Relaxed structures from a DFT study of O2 adsorbed on a free monolayer of WS2

They can include metastable forms and reference structures, such as a clean host or a free molecule. Learned potentials proposed many of the starting structures, and made any amorphous part.

A slab (O2S32W16, net moment 2 μB), relaxed in r2SCAN+rVV10 with the first atom held:
50
Lattice="12.6823 0 0 -6.3411 10.9832 0 0 0 20" pbc="T T F"
S 1.585 0.915 5
S 4.756 0.915 4.999
S 7.926 0.914 4.999
S 11.097 0.915 5
S 0 3.66 5.001
S 3.17 3.661 5
S 6.341 3.661 5
S 9.512 3.661 5
S -1.585 6.406 5.001
S 1.585 6.406 5.001
S 4.756 6.407 5.001
S 7.926 6.407 5.001
S -3.171 9.152 5
S 0 9.152 5
S 3.17 9.152 5
S 6.341 9.152 5
W 0 1.83 6.563
W 3.171 1.83 6.561
W 6.341 1.83 6.562
W 9.511 1.83 6.561
W -1.585 4.575 6.563
W 1.585 4.575 6.563
W 4.756 4.576 6.563
W 7.926 4.576 6.563
W -3.171 7.322 6.563
W 0 7.321 6.563
W 3.171 7.322 6.563
W 6.341 7.322 6.563
W -4.756 10.067 6.562
W -1.585 10.067 6.562
W 1.585 10.067 6.562
W 4.756 10.067 6.562
S 1.587 0.915 8.123
S 4.756 0.915 8.124
S 7.926 0.915 8.124
S 11.095 0.915 8.123
S 0 3.66 8.126
S 3.171 3.66 8.125
S 6.341 3.66 8.125
S 9.511 3.66 8.125
S -1.585 6.406 8.125
S 1.585 6.406 8.125
S 4.756 6.406 8.125
S 7.926 6.406 8.125
S -3.171 9.152 8.125
S 0 9.152 8.125
S 3.171 9.152 8.125
S 6.341 9.153 8.125
O 0.007 0.42 11.204
O -0.012 1.625 11.183

A slab (O2S32W16, net moment 2 μB), relaxed in r2SCAN+rVV10 with the first atom held:
50
Lattice="12.6823 0 0 -6.3411 10.9832 0 0 0 20" pbc="T T F"
S 1.585 0.915 5
S 4.755 0.915 4.999
S 7.926 0.915 4.999
S 11.097 0.915 4.999
S 0 3.661 4.999
S 3.171 3.661 4.998
S 6.341 3.661 4.998
S 9.512 3.661 4.998
S -1.586 6.407 5
S 1.585 6.408 4.999
S 4.756 6.408 4.999
S 7.926 6.408 4.999
S -3.171 9.153 5
S 0 9.153 5
S 3.17 9.153 4.999
S 6.341 9.153 5
W 0 1.831 6.561
W 3.17 1.831 6.561
W 6.341 1.831 6.561
W 9.511 1.83 6.561
W -1.585 4.576 6.562
W 1.586 4.577 6.56
W 4.756 4.577 6.561
W 7.926 4.577 6.56
W -3.171 7.322 6.562
W 0 7.322 6.562
W 3.17 7.322 6.561
W 6.341 7.322 6.561
W -4.756 10.068 6.562
W -1.585 10.068 6.562
W 1.585 10.068 6.562
W 4.756 10.068 6.562
S 1.585 0.916 8.124
S 4.756 0.916 8.124
S 7.926 0.916 8.124
S 11.097 0.916 8.124
S 0.002 3.661 8.122
S 3.17 3.662 8.123
S 6.341 3.662 8.123
S 9.509 3.661 8.122
S -1.586 6.407 8.125
S 1.585 6.407 8.123
S 4.756 6.407 8.123
S 7.926 6.406 8.123
S -3.171 9.152 8.124
S 0 9.152 8.124
S 3.17 9.153 8.124
S 6.341 9.153 8.124
O -1.584 3.197 11.203
O -1.576 4.402 11.177

A slab (O2S32W16, net moment 2 μB), relaxed in r2SCAN+rVV10 with the first atom held:
50
Lattice="12.6823 0 0 -6.3411 10.9832 0 0 0 20" pbc="T T F"
S 1.585 0.915 5
S 4.756 0.915 5
S 7.926 0.915 5.001
S 11.097 0.915 5.001
S 0 3.66 5
S 3.171 3.661 5
S 6.341 3.661 5.001
S 9.511 3.66 5
S -1.585 6.407 5
S 1.585 6.407 5
S 4.756 6.406 5.001
S 7.926 6.406 5
S -3.17 9.152 5
S 0 9.152 5
S 3.171 9.152 5.001
S 6.34 9.152 5
W 0 1.83 6.563
W 3.171 1.83 6.562
W 6.341 1.83 6.563
W 9.512 1.83 6.563
W -1.586 4.576 6.561
W 1.585 4.576 6.562
W 4.755 4.576 6.563
W 7.926 4.576 6.563
W -3.171 7.322 6.562
W 0 7.322 6.562
W 3.171 7.322 6.563
W 6.341 7.322 6.563
W -4.756 10.067 6.561
W -1.585 10.068 6.562
W 1.585 10.068 6.563
W 4.756 10.068 6.563
S 1.586 0.913 8.123
S 4.755 0.915 8.125
S 7.926 0.915 8.126
S 11.097 0.915 8.126
S -0.001 3.663 8.123
S 3.17 3.66 8.126
S 6.341 3.661 8.125
S 9.512 3.661 8.125
S -1.586 6.406 8.124
S 1.585 6.406 8.125
S 4.756 6.406 8.125
S 7.926 6.407 8.125
S -3.171 9.152 8.124
S 0 9.152 8.125
S 3.171 9.152 8.126
S 6.342 9.152 8.125
O 0.114 1.91 11.172
O 1.158 2.511 11.217

A slab (O2S32W16, net moment 2 μB), relaxed in r2SCAN+rVV10 with the first atom held:
50
Lattice="12.6823 0 0 -6.3411 10.9832 0 0 0 20" pbc="T T F"
S 1.58 0.92 5
S 4.75 0.92 5
S 7.921 0.92 4.999
S 11.092 0.92 5
S -0.005 3.666 4.999
S 3.165 3.666 5
S 6.335 3.666 5
S 9.506 3.666 4.999
S -1.591 6.412 4.999
S 1.579 6.412 5
S 4.75 6.412 5
S 7.92 6.412 5
S -3.176 9.158 5
S -0.006 9.157 4.999
S 3.166 9.157 5
S 6.336 9.157 5
W -0.005 1.835 6.562
W 3.165 1.835 6.562
W 6.336 1.835 6.562
W 9.506 1.835 6.561
W -1.591 4.58 6.56
W 1.58 4.581 6.562
W 4.75 4.581 6.562
W 7.921 4.581 6.562
W -3.176 7.327 6.561
W -0.006 7.327 6.563
W 3.165 7.327 6.562
W 6.336 7.327 6.562
W -4.761 10.073 6.562
W -1.591 10.073 6.562
W 1.58 10.073 6.561
W 4.75 10.073 6.562
S 1.58 0.92 8.125
S 4.75 0.92 8.124
S 7.921 0.92 8.124
S 11.091 0.92 8.124
S -0.006 3.666 8.124
S 3.165 3.666 8.125
S 6.336 3.666 8.124
S 9.506 3.666 8.123
S -1.592 6.41 8.122
S 1.58 6.412 8.125
S 4.75 6.412 8.125
S 7.921 6.412 8.124
S -3.175 9.157 8.125
S -0.004 9.159 8.123
S 3.165 9.158 8.124
S 6.336 9.158 8.125
O -0.156 7.391 11.183
O -1.196 8.001 11.207
